Relaxed structures from a DFT study of an O vacancy near the interface of SiO2 on Si(111)

They can include metastable forms and reference structures, such as a clean host or a free molecule. Learned potentials proposed many of the starting structures, and made any amorphous part.

A periodic cell (H12O169Si364, charge +2), relaxed in HSE06:
545
Lattice="11.5491 13.3358 0 -11.5491 13.3358 0 -0.2515 0.7446 30.4363" pbc="T T T"
Si -2.017 16.956 0.532
Si -2.039 3.635 0.623
Si -3.957 13.514 0.639
Si -0.13 0.267 0.728
Si -0.008 6.919 0.743
Si 3.716 6.961 0.725
Si -5.961 10.344 0.682
Si -1.966 10.277 0.672
Si 1.835 10.282 0.735
Si 5.599 10.334 0.695
Si 7.609 13.542 0.72
Si -0.084 13.623 0.685
Si 1.973 16.785 0.734
Si 0.017 20.218 0.732
Si 3.737 20.261 0.728
Si -1.97 23.585 0.679
Si 1.835 23.59 0.718
Si -3.95 6.859 0.842
Si 3.773 13.702 0.833
Si 5.659 16.933 0.847
Si -3.944 20.162 0.825
Si 1.941 3.556 0.874
Si -7.798 13.724 0.865
Si -5.985 16.856 1.036
Si 7.575 9.15 1.343
Si -3.967 9.18 1.336
Si -0.1 2.51 1.43
Si -9.724 12.496 1.439
Si -3.914 15.77 1.363
Si -0.09 15.844 1.424
Si 7.625 15.802 1.445
Si -1.961 5.825 1.513
Si -7.803 9.148 1.512
Si -0.073 9.15 1.504
Si 3.742 9.169 1.53
Si -5.885 12.521 1.533
Si -2 12.488 1.461
Si 1.843 12.512 1.481
Si 5.671 12.51 1.539
Si 9.53 12.453 1.522
Si 1.89 19.047 1.489
Si -1.953 19.126 1.48
Si -5.934 19.16 1.542
Si -0.07 22.456 1.495
Si 1.867 5.799 1.565
Si 5.648 19.158 1.582
Si 3.813 15.825 1.779
Si -7.847 15.788 1.942
Si 7.608 9.148 3.749
Si -3.943 9.159 3.744
Si -0.089 2.494 3.826
Si -9.713 12.489 3.823
Si -2.01 12.486 3.82
Si 1.838 12.493 3.843
Si -3.937 15.81 3.782
Si -0.083 15.831 3.806
Si 7.633 15.808 3.826
Si -1.974 19.129 3.836
Si -0.082 22.466 3.845
Si -1.979 5.806 3.864
Si 1.852 5.806 3.912
Si -7.784 9.146 3.859
Si -0.088 9.146 3.854
Si 3.762 9.152 3.874
Si -5.867 12.49 3.882
Si 5.688 12.492 3.888
Si 9.54 12.472 3.869
Si -5.884 19.134 3.899
Si 1.864 19.104 3.851
Si 5.673 19.16 3.914
Si 3.782 15.82 4.064
Si -7.788 15.811 4.204
Si -3.923 4.702 4.617
Si -2.028 8.048 4.604
Si 1.837 8.042 4.649
Si 5.701 8.049 4.619
Si -5.843 8.061 4.631
Si 7.612 11.348 4.62
Si -7.797 11.373 4.639
Si -3.927 11.361 4.604
Si -0.087 11.377 4.62
Si -2.004 14.709 4.594
Si 9.548 14.703 4.63
Si -3.92 18.031 4.594
Si -0.067 18.027 4.647
Si 1.845 21.345 4.613
Si -2.025 21.368 4.594
Si -0.077 24.694 4.623
Si -0.075 4.696 4.665
Si 3.756 11.38 4.652
Si -9.766 14.676 4.709
Si -5.807 14.687 4.709
Si 1.813 14.699 4.671
Si 5.732 14.697 4.696
Si 3.772 18.056 4.734
Si 3.76 4.737 4.765
Si -3.921 4.708 6.974
Si -0.077 4.699 7.012
Si -2.017 8.041 6.975
Si 1.842 8.038 6.994
Si 5.703 8.042 6.982
Si -5.845 8.053 6.988
Si -7.79 11.372 6.999
Si -3.924 11.359 6.968
Si -0.091 11.374 6.976
Si 3.761 11.374 7.008
Si 7.623 11.353 6.98
Si -5.823 14.692 7.047
Si -2.011 14.708 6.963
Si 1.822 14.696 7.024
Si 5.718 14.695 7.034
Si 9.546 14.703 6.991
Si -3.922 18.039 6.958
Si -0.072 18.035 6.995
Si -2.014 21.369 6.967
Si 1.848 21.359 6.967
Si -0.082 24.7 6.981
Si 3.771 4.722 7.085
Si -9.742 14.683 7.057
Si 3.773 18.049 7.058
Si -2.005 16.929 7.749
Si -2.008 3.592 7.766
Si 1.838 3.586 7.802
Si -3.932 6.929 7.778
Si -0.084 6.933 7.766
Si 3.774 6.952 7.795
Si -5.851 10.271 7.773
Si -2.003 10.259 7.775
Si 1.827 10.258 7.766
Si 5.695 10.262 7.775
Si -7.779 13.593 7.795
Si -3.905 13.57 7.782
Si -0.105 13.585 7.786
Si 3.769 13.598 7.793
Si 7.635 13.57 7.78
Si 11.437 13.569 7.815
Si -5.83 16.93 7.776
Si 1.842 16.924 7.793
Si 5.717 16.93 7.773
Si -3.931 20.258 7.769
Si -0.078 20.265 7.756
Si 3.778 20.279 7.779
Si -2.001 23.587 7.771
Si 1.833 23.578 7.758
Si -2.004 3.598 10.113
Si 1.844 3.591 10.146
Si -3.931 6.932 10.142
Si -0.07 6.932 10.124
Si 3.777 6.935 10.136
Si 1.822 10.245 10.117
Si -5.849 10.268 10.131
Si -2 10.263 10.139
Si 5.699 10.263 10.132
Si -3.918 13.573 10.13
Si -0.107 13.582 10.144
Si 7.628 13.573 10.13
Si -5.822 16.93 10.117
Si -2.004 16.934 10.098
Si 1.846 16.928 10.137
Si 5.726 16.929 10.114
Si -3.931 20.264 10.135
Si -0.066 20.267 10.115
Si 3.779 20.267 10.124
Si -1.998 23.595 10.136
Si 1.827 23.574 10.11
Si -7.777 13.596 10.159
Si 3.771 13.598 10.156
Si 11.441 13.573 10.166
Si -0.095 2.479 10.893
Si -1.991 5.826 10.89
Si 1.858 5.816 10.916
Si -7.784 9.154 10.88
Si -3.92 9.162 10.92
Si 3.761 9.159 10.886
Si -9.714 12.454 10.889
Si -5.844 12.482 10.935
Si 1.832 12.462 10.884
Si 5.702 12.48 10.933
Si -7.752 15.847 10.892
Si -3.904 15.798 10.886
Si -0.094 15.818 10.883
Si 3.797 15.848 10.89
Si 7.641 15.797 10.891
Si -5.859 19.141 10.915
Si 5.69 19.14 10.914
Si -1.989 19.16 10.878
Si 1.86 19.152 10.91
Si -3.92 22.494 10.916
Si -0.09 22.472 10.945
Si -0.093 9.139 10.95
Si -2.023 12.474 10.967
Si 9.52 12.468 10.973
Si -0.086 2.483 13.233
Si -1.973 5.831 13.236
Si 3.757 9.153 13.222
Si -9.721 12.44 13.232
Si 1.826 12.444 13.226
Si -3.889 15.794 13.232
Si -0.086 15.82 13.223
Si 7.658 15.794 13.237
Si -7.736 15.876 13.237
Si 3.814 15.875 13.234
Si -1.97 19.165 13.224
Si 3.76 22.487 13.218
Si 1.872 5.814 13.276
Si -0.106 9.129 13.326
Si -3.914 9.166 13.28
Si -5.847 12.485 13.299
Si -2.048 12.484 13.337
Si 5.701 12.483 13.299
Si 9.498 12.48 13.342
Si -5.864 19.13 13.272
Si 5.685 19.128 13.272
Si 1.874 19.151 13.27
Si -3.914 22.499 13.276
Si -0.102 22.465 13.321
Si -9.665 14.704 13.837
Si 1.883 14.707 13.832
Si -5.856 8.041 13.944
Si 5.692 8.043 13.943
Si -3.886 18.029 13.925
Si 7.661 18.028 13.936
Si -0.059 4.701 14.021
Si -7.783 11.355 14.023
Si 3.763 11.358 14.022
Si -5.834 14.737 14.018
Si 5.714 14.735 14.02
Si -0.057 18.038 14.012
Si 1.865 21.369 14.048
Si -2.042 8.011 14.136
Si 1.862 8.033 14.051
Si -0.119 11.371 14.061
Si -1.977 14.721 14.109
Si 9.57 14.719 14.113
Si -2.038 21.345 14.122
Si -0.119 24.703 14.068
Si -3.963 11.354 14.184
Si 7.585 11.35 14.185
Si -7.782 18.063 14.181
Si 3.767 18.062 14.177
Si -9.621 14.682 16.119
Si 1.927 14.683 16.113
Si -3.857 17.994 16.236
Si -5.86 8.038 16.257
Si 5.691 8.042 16.258
Si 7.69 17.992 16.25
Si -0.024 4.713 16.366
Si 1.875 8.035 16.403
Si -7.811 11.342 16.367
Si 3.734 11.343 16.366
Si -0.173 11.366 16.414
Si -5.836 14.749 16.359
Si 5.712 14.745 16.362
Si -0.022 18.048 16.357
Si 1.878 21.373 16.4
Si -0.173 24.698 16.424
Si -2.08 7.947 16.532
Si -1.945 14.745 16.498
Si 9.603 14.743 16.502
Si -2.072 21.281 16.514
Si -4.006 11.334 16.602
Si 7.545 11.33 16.604
Si -7.778 18.073 16.625
Si 3.769 18.069 16.619
Si -7.75 13.583 17.02
Si 3.795 13.583 17.02
Si 1.815 3.456 17.14
Si 1.764 10.273 17.089
Si -11.481 13.625 17.055
Si 0.069 13.626 17.051
Si 1.814 16.789 17.136
Si -5.748 16.981 17.146
Si -4.095 20.127 17.139
Si 1.768 23.61 17.094
Si -1.932 3.676 17.235
Si -4.107 6.787 17.158
Si -0.044 6.927 17.168
Si -3.939 13.646 17.16
Si 7.61 13.642 17.162
Si -1.932 17.016 17.224
Si 5.796 16.976 17.151
Si -0.039 20.262 17.158
Si 3.853 7.056 17.301
Si -5.991 10.152 17.267
Si -2.055 10.175 17.29
Si 5.556 10.156 17.267
Si 3.851 20.385 17.296
Si -2.057 23.498 17.294
H -7.802 13.618 18.499
H 3.74 13.618 18.498
O -11.01 13.804 18.636
O 0.547 13.8 18.629
O 1.519 3.007 18.718
O -4.653 6.461 18.707
O 1.644 10.3 18.72
O 1.52 16.339 18.713
O -4.619 19.806 18.694
O 1.659 23.642 18.727
O -4.119 13.873 18.784
O 7.435 13.864 18.788
O -5.402 17.218 18.751
O 6.126 17.209 18.76
O -1.812 3.903 18.876
O 4.141 7.452 18.902
O -6.3 9.84 18.879
O 5.247 9.856 18.881
O -1.974 9.99 18.938
O -1.814 17.25 18.862
O 4.137 20.77 18.899
O -1.991 23.279 18.94
Si 0.175 6.817 19.496
Si -10.35 14.98 19.531
Si 1.201 14.976 19.528
Si 0.175 20.158 19.486
Si -4.972 18.514 19.631
Si 6.555 18.501 19.646
Si -7.002 8.715 19.841
Si 4.542 8.735 19.845
H 1.22 5.836 19.866
H 1.216 19.176 19.864
O -1.28 6.262 20.048
O -1.285 19.611 20.032
O 0.613 8.276 20.111
Si 1.617 9.558 20.142
O -3.567 11.69 20.086
O 8.005 11.676 20.074
Si -3.508 13.296 20.143
Si 8.039 13.28 20.147
O 0.615 21.617 20.099
Si 1.63 22.888 20.144
Si -2.026 4.82 20.204
O -8.999 14.448 20.24
O 2.55 14.446 20.241
Si -2.016 18.162 20.196
O -1.992 13.796 20.322
O -3.618 4.907 20.449
Si -2.634 10.402 20.351
O 9.54 13.813 20.353
Si -2.631 23.713 20.356
O 3.146 9.197 20.516
O -3.609 18.245 20.453
O 3.156 22.519 20.518
O 0.143 1.911 20.72
O 0.143 15.242 20.713
O -6.224 18.727 20.652
O 5.318 18.68 20.693
O -3.557 9.249 20.992
O -3.553 22.582 21.036
O -6 8.471 21.118
O 5.538 8.505 21.129
O 1.114 10.64 21.22
O 1.134 23.967 21.232
O -1.501 10.726 21.433
O -4.321 13.828 21.399
O 7.198 13.773 21.399
Si -0.9 14.229 21.418
Si 10.656 14.23 21.428
O -1.481 24.046 21.42
O -1.44 4.157 21.541
O -6.766 14.719 21.522
O 4.773 14.73 21.527
O -1.394 17.498 21.513
Si -8.361 14.807 21.666
Si 3.174 14.812 21.672
O -0.148 12.901 21.932
O -0.141 26.23 21.922
Si -4.808 9.143 22.005
Si 6.728 9.16 22.033
Si -0.117 11.291 22.011
Si -0.106 24.619 22.004
O -8.803 16.3 22.123
O 2.727 16.307 22.117
Si 5.195 18.818 22.298
Si -6.346 18.856 22.256
Si -5.509 14.2 22.376
Si 6.024 14.194 22.372
O 1.399 6.803 22.585
O -5.228 10.584 22.609
O 6.333 10.62 22.614
O -1.531 15.113 22.628
O 1.419 20.177 22.573
O -4.893 6.033 22.697
O 10.056 15.107 22.663
O -4.899 19.425 22.667
O 3.956 6.443 22.755
O -8.882 13.78 22.816
O 2.664 13.784 22.823
O 3.961 19.764 22.781
Si -1.089 3.339 22.865
H 0.631 7.249 22.941
Si -1.105 16.671 22.851
H 0.614 20.553 22.927
O -6.412 17.439 23.035
O 5.098 17.421 23.121
O 0.452 3.454 23.225
O -5.955 12.949 23.261
O 5.568 12.967 23.29
O 0.432 16.735 23.251
O -4.349 8.37 23.375
O -4.971 15.315 23.399
O 6.599 15.315 23.369
O -4.414 21.737 23.428
Si 2.015 3.397 23.505
O 0.013 10.842 23.546
Si 1.998 16.724 23.508
O 0.008 24.194 23.549
Si 2.568 6.342 23.603
Si 2.559 19.682 23.608
Si -5.499 11.544 23.869
Si 6.042 11.562 23.881
Si -4.485 6.889 23.981
Si -4.505 20.229 23.99
O 2.477 4.808 24.072
Si -5.552 16.616 24.113
Si 5.998 16.571 24.145
O -1.849 17.343 24.106
O 2.429 18.15 24.067
O -1.805 3.982 24.162
Si -9.258 14.045 24.367
Si 2.299 14.047 24.383
O -3.109 6.295 24.65
O -10.785 13.61 24.631
O -9.193 15.63 24.641
O 2.395 15.635 24.638
O -3.122 19.65 24.63
O 0.783 13.605 24.658
O -6.726 11.047 24.791
O 4.837 11.037 24.812
O -4.32 17.381 24.789
O 7.243 17.36 24.774
O 2.307 10.872 24.949
O -4.217 11.734 24.857
O 7.331 11.775 24.868
H -1.668 13.139 24.904
H 9.856 13.129 24.883
Si -2.903 4.727 25.032
O 2.374 7.15 25.006
Si 0.723 10.589 24.956
Si -2.896 18.082 25.046
O -5.741 19.979 25.036
O 5.827 20.05 25.027
O 2.37 20.49 25.012
Si 0.724 23.915 24.952
O 2.302 24.209 24.953
O 0.58 9.028 25.302
O -8.244 13.247 25.333
O 3.332 13.242 25.33
O -6.538 16.243 25.349
O 0.568 22.361 25.298
O 5.119 16.134 25.433
Si -7.996 11.664 25.568
Si 3.554 11.66 25.572
Si -0.401 13.086 25.628
Si -0.409 26.396 25.575
O 0.023 11.564 26.038
O 0.019 24.902 26.033
Si 1.477 7.944 26.085
Si 1.465 21.277 26.089
Si -4.017 11.961 26.447
Si 7.556 11.956 26.454
O -2.522 4.533 26.625
O -2.454 17.954 26.599
Si -5.791 19.659 26.619
Si 5.741 19.718 26.605
O -4.06 13.531 26.833
O -2.612 11.3 26.91
O 8.949 11.273 26.905
O 7.627 13.537 26.871
O -0.505 13.994 26.948
O 11.055 14.004 26.903
Si -6.389 16.648 26.889
O 0.359 7.138 26.97
Si 5.274 16.652 26.95
O -5.691 18.098 27.03
O 5.83 18.158 26.975
O 0.343 20.467 26.958
O -4.514 7.144 27.15
O -4.503 20.451 27.132
O 2.481 8.597 27.176
O -7.781 11.475 27.164
O 3.768 11.462 27.17
O 4.361 20.203 27.241
O 2.446 21.948 27.192
O 4.387 6.817 27.284
O -5.182 11.231 27.264
O 6.368 11.304 27.292
O -7.842 16.732 27.637
O -5.583 15.526 27.71
O 6.422 15.769 27.699
O 3.885 16.548 27.724
O -0.904 9.383 27.808
O -3.007 15.702 27.809
O -0.576 16.506 27.813
O -0.905 22.71 27.823
O -0.489 3.219 27.892
Si -2.012 3.823 27.942
Si -4.225 14.683 27.946
O 1.651 15.186 27.878
Si -2.101 17.026 27.877
O -2.075 7.049 28.048
Si 3.763 8.101 28.02
O 4.889 9.25 28.042
Si -6.541 10.863 28.01
Si 5.01 10.856 28.011
Si 7.494 14.647 28.01
Si 0.056 15.028 28.032
O 9.01 15.461 27.968
Si 3.732 21.447 28.032
Si -0.845 1.635 28.08
Si -0.635 7.797 28.074
O -6.7 9.264 28.088
Si -2.212 10.298 28.11
O -2.08 20.393 28.078
Si -0.635 21.116 28.077
Si -2.219 23.608 28.119
Si -3.56 7.657 28.305
O -3.439 9.261 28.334
Si -3.567 20.977 28.297
O -3.461 22.588 28.322
Si 2.787 15.946 28.729
Si -8.104 16.574 29.199
O -2.335 17.753 29.313
O -2.393 4.421 29.362
O -4.269 14.073 29.437
O -0.494 1.019 29.486
O -0.022 7.593 29.548
O 3.36 7.693 29.521
O -2.032 11.142 29.469
O -6.483 11.413 29.519
O 5.062 11.372 29.529
O 7.378 14.088 29.492
O -0.336 14.43 29.479
O 0.003 20.925 29.538
O 3.355 20.998 29.523
O -2.061 24.477 29.469
O 2.092 17.145 29.59
O 2.184 4.087 29.705
O -4.231 7.194 29.68
H 1.6 10.998 29.68
O 3.517 14.833 29.659
O -8.03 15.054 29.711
O -4.271 20.523 29.662
H 1.593 24.314 29.663
H -6.789 17.338 29.844
H 5.276 17.676 29.801
